Relaxed surfaces of LiTaO2 (R-3m)

Miller indices refer to the conventional cell with roughly a = 2.9 Å, c = 31.9 Å. A slab's termination, or an adsorbate's site, needn't be the most stable one. Unless it was free, the lattice is the bulk crystal's, which may come from another functional.

A (0001) slab (2 Li, 4 O and 2 Ta atoms), relaxed in r2SCAN with the first 4 atoms held:
8
Lattice="2.8813 0 0 -1.4407 2.4953 0 0 0 24.1992" pbc="T T F"
Ta 0 0 10.16
O 0 1.664 11.497
Li 1.441 0.832 12.781
O 0 0 14.065
Li 0 0 7.499
O 0 1.664 8.782
Ta 0 1.664 15.418
O 0 0 16.583
